Relaxed structures from a DFT study of interstitial O near the interface of amorphous HfO2 on amorphous In3GaZn2O8

They can include metastable forms and reference structures, such as a clean host or a free molecule. Learned potentials proposed many of the starting structures, and made any amorphous part.

A periodic cell (Ga10Hf40In30O161Zn20, charge -2), relaxed in r2SCAN:
261
Lattice="11 0 0 0 11 0 0 0 26.6804" pbc="T T T"
In 1.72 9.232 0.256
O 4.303 5.758 0.364
O 4.983 0.053 0.545
Ga 0.833 4.082 0.762
O 3.482 8.278 0.755
In 9.61 1.844 0.936
O 10.516 5.403 0.97
Zn 4.985 1.901 1.091
O 0.412 7.767 1.143
O 6.991 5.302 1.426
Zn 6.887 7.386 1.384
O 7.357 9.63 1.433
O 8.836 7.344 1.629
In 9.577 9.394 1.801
In 1.866 0.945 1.937
O 0.564 2.608 1.931
O 0.677 10.208 1.903
O 1.929 5.041 2.024
In 4.872 9.521 1.959
Zn 7.175 0.459 2.092
In 3.634 6.524 2.137
O 3.524 2.166 2.442
Zn 5.871 4.132 2.408
In 8.859 5.263 2.354
Ga 0.709 6.442 2.428
O 9.186 0.408 2.47
O 6.394 2.293 2.49
O 9.115 3.197 2.775
O 5.384 7.612 2.761
O 3.112 10.412 2.937
Zn 3.001 3.806 3.317
O 2.088 7.334 3.33
O 4.583 5.023 3.484
O 5.789 10.745 3.512
O 10.488 5.915 3.699
In 1.513 9.257 3.689
Zn 4.223 0.855 3.824
Zn 7.694 2.409 3.949
O 10.238 9.099 3.895
In 10.974 3.385 3.984
O 0.661 1.283 4.269
O 7.87 5.631 4.251
In 9.919 0.139 4.502
In 5.767 6.58 4.661
In 9.218 7.384 4.668
O 1.835 3.935 4.822
O 7.266 8.108 4.893
O 7.992 0.706 4.962
In 6.626 9.971 5.29
O 3.484 1.362 5.481
O 9.78 3.66 5.649
O 7.033 3.101 5.678
O 3.831 6.925 5.67
O 1.83 9.319 5.747
Ga 8.076 4.648 5.857
In 1.522 1.17 6.219
In 2.602 5.279 6.218
O 4.726 9.731 6.3
O 6.302 5.519 6.375
O 10.635 0.051 6.516
Ga 3.34 8.488 6.503
O 9.892 7.941 6.551
Ga 4.244 0.429 6.892
Zn 5.486 3.604 6.875
In 7.617 1.437 6.969
Zn 0.304 9.186 6.968
O 7.429 10.36 7.196
O 5.552 1.586 7.413
O 8.809 5.32 7.448
O 3.816 4.256 7.509
O 1.004 5.548 7.468
In 10.57 3.991 7.666
O 2.717 0.309 7.883
O 0.844 2.269 7.913
Ga 9.141 7.058 7.939
O 9.07 2.335 8.087
Zn 6.359 6.07 8.185
O 2.836 8.11 8.24
In 10.31 0.588 8.564
O 7.535 7.561 8.747
O 6.331 4.085 8.809
O 0.492 9.771 8.847
Zn 1.473 6.743 8.966
In 7.018 9.678 9.086
Zn 2.122 1.948 9.345
O 10.412 7.026 9.28
Zn 5.413 1.312 9.423
In 2.638 9.801 9.513
In 4.309 4.475 9.569
O 4.96 10.386 9.583
O 7.284 1.197 9.699
O 9.051 10.034 9.717
In 8.015 3.36 9.762
O 10.044 4.244 9.795
O 5.278 6.438 9.839
O 3.981 2.449 9.865
O 2.648 5.672 10.22
Ga 10.511 8.809 10.25
O 10.432 1.21 10.52
O 2.305 0.465 10.718
O 1.336 8.043 10.686
Ga 9.806 5.912 10.779
In 7.019 7.067 11.022
In 3.77 7.199 11.139
O 6.639 9.094 11.14
O 1.655 2.979 11.17
O 8.013 5.26 11.172
In 8.534 0.56 11.254
O 9.171 7.669 11.328
In 10.605 3.041 11.606
O 3.546 9.172 11.588
Ga 5.159 10.132 11.573
O 8.489 2.688 11.766
Zn 0.776 0.398 11.86
In 3.565 1.936 11.909
O 4.073 4.102 12.049
In 2.034 4.806 12.096
O 10.809 9.705 12.067
O 5.434 0.904 12.214
O 10.88 5.244 12.166
O 5.422 6.787 12.553
In 1.355 8.357 12.772
Zn 8.059 4.213 12.924
O 8.053 10.663 13.02
O 2.626 6.614 13.131
In 9.146 8.796 13.113
O 10.842 1.536 13.154
Ga 4.985 5.122 13.254
O 2.624 0.996 13.53
O 5.244 9.853 13.661
O 6.382 4.083 13.771
O 10.732 7.504 13.847
O 1.276 3.953 13.954
Zn 5.91 8.05 14.038
O 7.755 7.663 14.061
Hf 6.371 0.452 14.217
Zn 3.41 10.368 14.293
O 9.265 4.519 14.384
Hf 10.987 5.598 14.391
O 2.269 8.772 14.638
Zn 9.839 0.747 14.718
Hf 1.238 2.055 14.692
O 4.301 5.325 14.974
O 5.193 1.928 15.113
O 8.091 0.606 15.314
O 0.527 10.944 15.338
Hf 3.159 7.039 15.367
O 10.527 2.438 15.687
Zn 8.317 6.832 15.673
O 4.923 8.011 15.706
Hf 5.816 3.925 15.765
O 1.502 5.967 15.835
O 2.512 2.384 16.226
O 9.996 5.966 16.221
O 3.194 10.694 16.214
O 5.96 10.785 16.199
O 6.888 5.535 16.33
O 7.476 2.877 16.357
Hf 9.292 3.869 16.439
Hf 1.387 9.771 16.682
Hf 4.327 1.198 16.872
O 7.701 8.089 17.056
Hf 7.776 0.97 17.28
O 2.515 7.893 17.286
O 10.796 8.313 17.337
Hf 5.863 8.972 17.253
O 4.666 3.485 17.355
O 0.172 4.204 17.576
O 9.376 10.763 17.611
Hf 0.643 6.494 17.681
Hf 2.07 3.412 17.895
O 9.281 2.211 18.116
O 8.598 4.693 18.169
O 5.947 1.304 18.302
Hf 6.981 6.006 18.326
O 1.48 10.967 18.278
O 5.284 7.411 18.427
O 4.524 9.968 18.537
Hf 9.062 8.858 18.591
O 3.395 1.957 18.692
O 2.213 5.242 18.745
O 7.247 10.025 18.68
Hf 10.582 0.743 19.041
O 0.952 2.307 19.136
Hf 10.031 3.796 19.429
O 5.985 4.803 19.437
O 8.232 7.096 19.389
Hf 3.577 8.207 19.391
O 10.635 9.791 19.431
Hf 5.223 2.994 19.451
O 10.656 5.932 19.506
O 1.47 7.711 19.739
Hf 2.498 0.719 20.104
Hf 5.928 10.753 20.115
O 6.812 2.343 20.495
O 9.806 2.015 20.604
O 8.665 4.563 20.723
Hf 1.51 5.814 20.674
O 3.641 6.649 20.694
O 2.667 9.752 20.667
O 4.494 1.074 20.755
O 9.423 8.564 20.843
O 5.051 9.085 20.919
O 0.614 0.3 20.993
O 4.274 3.698 21.148
O 0.454 4.039 21.061
Hf 9.217 6.482 21.161
Hf 0.522 9.106 21.15
O 7.301 10.629 21.529
O 2.28 1.981 21.754
Hf 7.505 3.446 21.938
Hf 0.267 2.18 22.047
O 0.113 6.89 21.97
O 7.649 7.435 22.094
Hf 4.406 5.486 22.207
O 6.385 5.074 22.479
O 2.299 5.635 22.55
Hf 8.316 9.319 22.51
Hf 3.877 9.124 22.589
Hf 4.124 2.157 22.666
O 1.965 8.547 22.767
O 10.341 9.423 22.911
O 4.142 0.026 23.13
O 8.872 5.415 23.116
O 6.193 2.294 23.236
O 8.925 2.602 23.219
O 4.811 7.376 23.331
O 4.028 4.045 23.636
O 0.575 0.71 23.744
O 0.428 3.28 23.824
Hf 1.331 6.885 23.791
Hf 7.23 6.504 23.865
O 7.52 8.54 24.297
O 8.616 10.871 24.253
Hf 9.711 4.219 24.537
Hf 7.535 1.632 24.612
O 3.215 1.844 24.6
Hf 10.501 10.273 24.73
O 6.123 0.12 24.937
O 10.935 5.916 24.933
O 3.688 9.191 24.886
O 5.707 5.74 25.049
O 2.782 6.283 25.06
Hf 4.107 0.107 25.269
Hf 1.158 1.933 25.252
O 0.594 8.5 25.257
O 8.032 3.435 25.443
Hf 3.854 4.332 25.599
O 8.419 6.138 25.593
Hf 4.442 7.367 25.595
Hf 7.331 9.822 25.996
O 10.839 0.633 26.235
O 10.586 3.177 26.219
O 2.173 3.512 26.317
Zn 6.797 4.633 26.305
O 9.34 9.152 26.286
O 5.276 3.187 26.413
Hf 10.043 7.091 26.369
O 2.355 0.29 26.51
O 6.06 8.256 26.474
O 7.913 0.936 26.645

A periodic cell (Ga10Hf40In30O161Zn20, charge -2), relaxed in r2SCAN:
261
Lattice="11 0 0 0 11 0 0 0 26.6804" pbc="T T T"
O 7.914 0.829 0.012
O 4.309 5.707 0.323
In 1.71 9.207 0.252
O 5.032 10.995 0.534
O 3.456 8.231 0.744
Ga 0.892 4.036 0.775
In 9.603 1.806 0.94
O 10.524 5.343 0.896
Zn 5.022 1.853 1.078
O 0.379 7.761 1.137
O 7.004 5.274 1.403
Zn 6.913 7.355 1.369
O 7.391 9.562 1.461
O 8.86 7.299 1.658
In 9.607 9.352 1.786
In 4.87 9.467 1.946
O 0.705 10.181 1.914
In 1.875 0.919 2.017
O 0.6 2.596 1.972
O 1.945 5.029 2.013
Zn 7.199 0.39 2.14
In 3.648 6.481 2.108
In 8.876 5.218 2.329
O 3.56 2.133 2.436
Zn 5.897 4.093 2.381
Ga 0.717 6.428 2.401
O 9.214 0.366 2.471
O 6.408 2.249 2.489
O 5.386 7.569 2.749
O 9.127 3.157 2.761
O 3.137 10.376 2.955
Zn 3.03 3.769 3.325
O 2.099 7.303 3.31
O 4.602 4.987 3.458
O 5.806 10.692 3.509
O 10.509 5.862 3.667
In 1.533 9.218 3.703
Zn 4.262 0.824 3.828
Zn 7.705 2.39 3.948
O 10.258 9.068 3.891
In 10.987 3.376 3.984
O 7.885 5.607 4.232
O 0.687 1.249 4.263
In 9.935 0.109 4.502
In 5.768 6.559 4.645
In 9.226 7.352 4.64
O 1.855 3.911 4.821
O 7.273 8.08 4.893
O 8.005 0.686 4.957
In 6.64 9.942 5.301
O 3.504 1.342 5.473
O 9.787 3.653 5.641
O 7.036 3.09 5.668
O 3.835 6.918 5.673
Ga 8.077 4.638 5.846
O 1.836 9.292 5.758
In 1.538 1.172 6.219
In 2.599 5.276 6.212
O 4.738 9.719 6.317
O 6.3 5.505 6.361
O 10.647 0.052 6.514
O 9.889 7.937 6.527
Ga 3.35 8.478 6.522
Ga 4.257 0.421 6.901
Zn 5.485 3.603 6.879
In 7.619 1.436 6.964
Zn 0.297 9.182 6.968
O 7.438 10.362 7.197
O 5.554 1.593 7.415
O 8.806 5.328 7.43
O 3.81 4.259 7.508
O 1 5.559 7.457
In 10.568 4 7.659
O 2.719 0.316 7.879
O 0.849 2.281 7.905
Ga 9.129 7.069 7.921
O 9.069 2.349 8.076
Zn 6.346 6.084 8.168
O 2.834 8.117 8.261
In 10.312 0.604 8.556
O 7.523 7.575 8.732
O 6.317 4.106 8.803
O 0.484 9.781 8.845
Zn 1.452 6.756 8.962
In 7.012 9.696 9.089
O 10.399 7.048 9.265
Zn 5.407 1.349 9.434
Zn 2.11 1.983 9.357
In 2.622 9.831 9.513
In 4.29 4.502 9.566
O 4.961 10.417 9.565
O 7.281 1.23 9.688
In 8.006 3.389 9.749
O 9.042 10.063 9.716
O 10.03 4.274 9.779
O 5.256 6.462 9.815
O 3.971 2.48 9.876
O 2.622 5.691 10.224
Ga 10.497 8.831 10.252
O 10.427 1.243 10.506
O 2.291 0.497 10.721
O 1.306 8.054 10.704
Ga 9.789 5.946 10.771
In 6.994 7.092 11.012
In 3.739 7.23 11.11
O 6.621 9.12 11.145
In 8.531 0.603 11.243
O 1.641 3.021 11.166
O 7.997 5.294 11.152
O 9.155 7.707 11.312
In 10.591 3.08 11.586
O 3.531 9.201 11.554
Ga 5.136 10.174 11.552
O 8.473 2.732 11.762
Zn 0.766 0.439 11.872
In 3.544 1.981 11.926
O 4.031 4.14 12.075
In 1.995 4.848 12.116
O 10.79 9.745 12.072
O 5.418 0.945 12.185
O 10.838 5.269 12.169
O 5.377 6.811 12.523
In 1.321 8.385 12.787
Zn 8.057 4.262 12.916
O 8.041 10.725 13.015
O 10.804 1.585 13.135
In 9.118 8.836 13.099
O 2.595 6.654 13.162
Ga 4.953 5.162 13.269
O 2.574 1.068 13.542
O 5.196 9.914 13.638
O 6.372 4.141 13.755
O 10.684 7.529 13.839
O 1.215 4.017 13.963
O 7.699 7.698 14.002
Zn 5.856 8.103 13.969
Hf 6.353 0.479 14.206
Zn 3.373 10.445 14.318
O 9.148 4.681 14.441
Hf 10.939 5.639 14.434
Zn 9.753 0.848 14.684
Hf 1.159 2.111 14.718
O 2.224 8.844 14.651
O 5.196 1.985 15.046
O 4.303 5.362 15.008
O 0.5 0.114 15.349
O 8.061 0.506 15.371
Hf 3.093 7.049 15.366
Zn 8.264 6.754 15.546
O 10.368 2.549 15.618
O 4.858 8.064 15.619
Hf 5.829 3.933 15.747
O 1.426 6.033 15.864
O 2.462 2.464 16.222
O 3.158 10.806 16.248
O 5.855 10.833 16.163
O 9.958 5.998 16.298
O 7.47 2.848 16.404
O 6.984 5.46 16.367
Hf 9.212 3.972 16.54
Hf 1.342 9.839 16.614
Hf 4.345 1.291 16.847
O 7.576 8.038 16.948
O 10.857 8.507 16.965
Hf 5.754 9.007 17.168
Hf 7.768 0.962 17.327
O 4.732 3.414 17.329
O 2.516 7.923 17.284
O 0.062 4.013 17.6
O 9.479 10.757 17.621
Hf 0.57 6.662 17.752
Hf 1.93 3.343 17.939
Hf 8.991 8.871 18.219
O 5.942 1.307 18.345
O 9.175 2.105 18.316
O 5.176 7.386 18.286
O 8.579 4.758 18.385
Hf 6.893 6.077 18.352
O 4.46 9.918 18.544
O 7.183 10.085 18.49
O 1.27 10.687 18.473
O 3.346 1.908 18.671
O 2.283 5.132 18.732
O 10.011 7.358 18.87
O 0.874 2.125 19.194
Hf 10.442 0.55 19.267
Hf 3.548 8.129 19.316
O 5.819 4.886 19.368
Hf 5.227 3.02 19.465
Hf 10.041 3.615 19.551
O 10.9 5.488 19.551
O 7.737 7.39 19.59
O 1.475 7.659 19.641
O 9.893 9.634 20.021
Hf 5.895 10.653 20.047
Hf 2.503 0.65 20.066
O 6.837 2.619 20.553
Hf 9.298 6.535 20.598
O 4.556 1.037 20.724
Hf 1.559 5.665 20.656
O 3.6 6.615 20.692
O 2.692 9.659 20.698
O 9.8 1.895 20.79
O 8.869 4.612 20.935
O 5.072 9.004 20.911
O 0.658 0.153 21.01
O 4.195 3.667 21.144
Hf 0.669 9.03 21.139
O 0.597 3.836 21.184
O 7.308 10.602 21.416
O 0.072 6.983 21.734
O 2.347 1.802 21.769
Hf 0.354 2.056 22.122
Hf 7.564 3.555 22.109
Hf 4.375 5.463 22.193
O 8.281 7.465 22.185
O 6.362 5.235 22.304
Hf 4.18 2.112 22.646
O 2.24 5.606 22.579
Hf 3.88 9.085 22.562
Hf 8.252 9.432 22.624
O 1.927 8.524 22.784
O 10.269 9.398 22.791
O 4.219 10.97 23.112
O 6.24 2.379 23.327
O 4.771 7.339 23.307
O 8.961 2.474 23.374
O 8.521 5.021 23.471
O 4.034 4.013 23.619
O 0.695 0.574 23.788
Hf 7.232 6.536 23.782
Hf 1.286 6.84 23.791
O 0.52 3.141 23.88
O 7.26 8.621 24.209
O 8.614 10.835 24.27
O 3.282 1.791 24.59
Hf 9.802 4.017 24.603
Hf 7.546 1.638 24.721
Hf 10.518 10.201 24.691
O 10.815 5.869 24.834
O 6.141 0.128 24.938
O 3.678 9.154 24.869
O 5.718 5.707 24.991
O 2.72 6.304 25.069
O 0.567 8.446 25.242
Hf 4.143 0.053 25.258
Hf 1.245 1.804 25.326
Hf 3.92 4.252 25.593
O 8.268 6.399 25.638
Hf 4.435 7.325 25.566
O 8.18 3.332 25.723
Hf 7.3 9.794 26.034
O 10.837 0.51 26.229
Zn 6.881 4.682 26.242
O 9.301 9.102 26.241
O 10.706 3.041 26.266
O 2.243 3.442 26.34
Hf 10.001 7.055 26.347
O 5.354 3.119 26.369
O 2.391 0.265 26.529
O 5.994 8.256 26.523

A periodic cell (Ga10Hf40In30O161Zn20, charge -1, net moment 1 μB), relaxed in r2SCAN:
261
Lattice="11 0 0 0 11 0 0 0 26.6804" pbc="T T T"
O 4.424 5.743 0.331
In 1.76 9.242 0.257
O 5.064 0.038 0.534
Ga 0.856 4.088 0.742
O 3.525 8.266 0.715
In 9.645 1.845 0.93
O 10.541 5.405 0.956
Zn 5.066 1.895 1.094
O 0.458 7.78 1.138
O 7.048 5.317 1.415
Zn 6.941 7.407 1.402
O 7.424 9.666 1.448
O 8.889 7.361 1.594
In 9.623 9.411 1.786
O 0.604 2.615 1.917
O 0.712 10.215 1.894
In 1.9 0.953 1.954
O 1.979 5.058 1.973
In 4.889 9.518 1.955
In 3.684 6.516 2.091
Zn 7.222 0.437 2.219
O 3.577 2.162 2.43
Zn 5.943 4.136 2.408
In 8.908 5.271 2.351
Ga 0.758 6.446 2.42
O 9.237 0.423 2.471
O 6.45 2.289 2.493
O 5.417 7.616 2.746
O 9.159 3.203 2.768
O 3.138 10.409 2.926
Zn 3.041 3.813 3.287
O 2.146 7.341 3.299
O 4.625 5.024 3.449
O 5.797 10.728 3.53
O 10.527 5.932 3.687
In 1.539 9.249 3.688
Zn 4.238 0.853 3.836
O 10.267 9.096 3.885
Zn 7.753 2.432 3.961
In 0.002 3.374 3.988
O 7.898 5.624 4.242
O 0.686 1.276 4.273
In 9.942 0.13 4.51
In 5.776 6.576 4.652
In 9.242 7.383 4.664
O 1.863 3.957 4.777
O 8.006 0.693 4.946
O 7.283 8.097 4.877
In 6.635 9.948 5.308
O 3.487 1.336 5.49
O 9.788 3.647 5.641
O 7.04 3.093 5.674
O 3.84 6.908 5.671
O 1.838 9.301 5.748
Ga 8.081 4.645 5.854
In 1.528 1.14 6.235
In 2.6 5.269 6.216
O 4.735 9.707 6.317
O 6.307 5.507 6.36
O 10.644 0.028 6.519
Ga 3.345 8.466 6.511
O 9.888 7.93 6.555
Ga 4.248 0.405 6.904
Zn 5.486 3.587 6.865
In 7.612 1.425 6.956
Zn 0.312 9.162 6.974
O 7.444 10.35 7.201
O 5.552 1.57 7.417
O 8.805 5.303 7.449
O 3.812 4.232 7.496
O 0.997 5.523 7.464
In 10.563 3.967 7.67
O 2.718 0.283 7.894
O 0.838 2.245 7.92
Ga 9.116 7.046 7.932
O 9.061 2.313 8.082
Zn 6.331 6.051 8.173
O 2.815 8.081 8.24
In 10.291 0.563 8.563
O 7.506 7.548 8.738
O 6.315 4.066 8.799
O 0.477 9.748 8.856
Zn 1.447 6.711 8.968
In 7.004 9.67 9.092
O 10.381 7.006 9.279
Zn 5.399 1.3 9.433
Zn 2.103 1.918 9.362
In 2.623 9.774 9.513
In 4.289 4.439 9.555
O 4.96 10.368 9.581
O 7.27 1.18 9.708
O 9.03 10.012 9.725
In 7.997 3.337 9.753
O 10.023 4.22 9.796
O 5.246 6.411 9.824
O 3.96 2.422 9.888
O 2.62 5.619 10.221
Ga 10.483 8.78 10.246
O 10.407 1.186 10.518
O 2.286 0.43 10.736
O 1.304 7.993 10.689
Ga 9.77 5.886 10.77
In 6.981 7.048 10.998
In 3.729 7.156 11.123
O 1.621 2.931 11.182
O 7.974 5.237 11.162
O 6.635 9.085 11.171
In 8.511 0.542 11.264
O 9.128 7.637 11.33
O 3.526 9.129 11.546
In 10.576 3.011 11.612
Ga 5.126 10.105 11.567
O 8.465 2.674 11.767
Zn 0.739 0.361 11.852
In 3.529 1.895 11.94
O 4.032 4.055 12.084
In 2 4.757 12.101
O 10.768 9.669 12.057
O 5.405 0.874 12.224
O 10.842 5.222 12.162
O 5.382 6.747 12.544
In 1.306 8.319 12.765
Zn 8.014 4.194 12.905
O 2.569 6.561 13.146
In 9.101 8.773 13.104
O 8.058 10.694 13.071
O 10.76 1.463 13.155
Ga 4.95 5.088 13.267
O 2.562 0.962 13.568
O 5.162 9.831 13.651
O 6.362 4.073 13.795
O 1.166 3.87 13.928
O 10.679 7.476 13.855
Zn 5.835 8.028 14.005
O 7.695 7.716 14.114
Hf 6.309 0.402 14.23
O 9.188 4.529 14.4
Hf 10.935 5.554 14.363
Zn 3.333 10.342 14.37
O 2.217 8.748 14.612
Zn 9.711 0.67 14.691
Hf 1.117 1.981 14.699
O 4.281 5.287 14.996
O 5.162 1.923 15.084
Hf 3.077 6.989 15.334
O 8.011 0.42 15.439
O 0.411 10.894 15.381
O 10.378 2.384 15.687
Zn 8.285 6.8 15.653
O 4.845 7.962 15.679
Hf 5.782 3.898 15.774
O 1.451 5.853 15.794
O 5.745 10.722 16.139
O 2.421 2.37 16.203
O 9.971 5.955 16.231
O 3.015 10.701 16.321
O 7.441 2.806 16.395
Hf 9.215 3.859 16.434
O 6.932 5.455 16.355
Hf 1.252 9.713 16.741
Hf 4.267 1.191 16.823
O 7.634 7.999 17.113
O 2.347 7.815 17.189
Hf 5.776 8.933 17.208
O 4.605 3.407 17.342
Hf 7.757 0.924 17.355
O 10.708 8.284 17.447
O 0.107 4.117 17.573
Hf 0.614 6.438 17.624
O 9.447 10.68 17.736
Hf 1.978 3.317 17.895
O 8.619 4.678 18.213
O 5.872 1.268 18.272
O 9.187 2.119 18.273
Hf 7.011 5.988 18.348
O 5.258 7.34 18.385
O 4.456 9.878 18.54
O 7.131 10.064 18.527
O 1.169 10.655 18.524
Hf 8.957 8.83 18.555
O 3.292 1.855 18.652
O 2.201 5.156 18.699
O 0.839 2.168 19.148
Hf 10.364 0.647 19.284
Hf 5.181 2.961 19.423
Hf 10.056 3.761 19.45
O 5.98 4.748 19.374
O 10.744 5.885 19.5
O 8.172 7.133 19.502
Hf 3.701 8.132 19.486
O 1.674 7.695 19.835
Hf 2.419 0.673 20.093
Hf 5.859 10.739 20.06
O 10.218 8.426 20.178
O 9.043 10.157 20.339
O 6.82 2.342 20.421
O 4.457 1.06 20.694
Hf 1.626 5.75 20.658
O 3.752 6.477 20.666
O 9.758 2.063 20.754
O 8.752 4.616 20.756
O 2.748 9.775 20.821
O 5.076 8.978 20.883
O 0.533 0.137 20.991
O 0.53 4.001 21.051
Hf 9.385 6.51 21.109
O 4.311 3.668 21.164
Hf 0.809 9.024 21.307
O 2.266 1.899 21.733
O 6.902 10.724 21.723
Hf 7.531 3.437 21.867
O 0.259 6.883 21.983
O 8.015 7.69 22.035
Hf 0.291 2.192 22.103
Hf 4.503 5.472 22.255
O 6.517 5.169 22.388
Hf 8.286 9.621 22.501
Hf 4.16 2.144 22.65
O 2.376 5.588 22.558
Hf 3.992 9.158 22.635
O 10.334 9.375 22.831
O 2.093 8.506 22.881
O 4.203 0.063 23.136
O 9.008 5.543 23.096
O 6.228 2.354 23.198
O 8.928 2.69 23.235
O 4.915 7.388 23.286
O 0.624 0.696 23.727
O 4.12 4.023 23.652
O 0.456 3.286 23.823
Hf 7.354 6.641 23.771
Hf 1.408 6.801 23.826
O 7.465 8.69 24.23
O 8.685 10.978 24.17
Hf 9.729 4.272 24.531
Hf 7.558 1.72 24.623
O 3.232 1.853 24.58
Hf 10.536 10.25 24.684
O 6.169 0.204 24.931
O 3.834 9.21 24.87
O 5.842 5.81 24.977
O 0.03 5.883 24.994
O 2.895 6.263 25.052
O 0.63 8.492 25.245
Hf 4.162 0.142 25.278
Hf 1.187 1.915 25.263
O 8.075 3.509 25.471
O 8.476 6.243 25.509
Hf 3.892 4.309 25.606
Hf 4.559 7.368 25.574
Hf 7.346 9.89 26.02
O 10.877 0.592 26.203
O 10.621 3.158 26.201
O 9.351 9.177 26.231
O 2.204 3.506 26.303
Zn 6.813 4.708 26.283
O 5.336 3.162 26.376
Hf 10.09 7.12 26.366
O 2.408 0.299 26.51
O 6.123 8.286 26.501
O 7.977 0.961 26.602
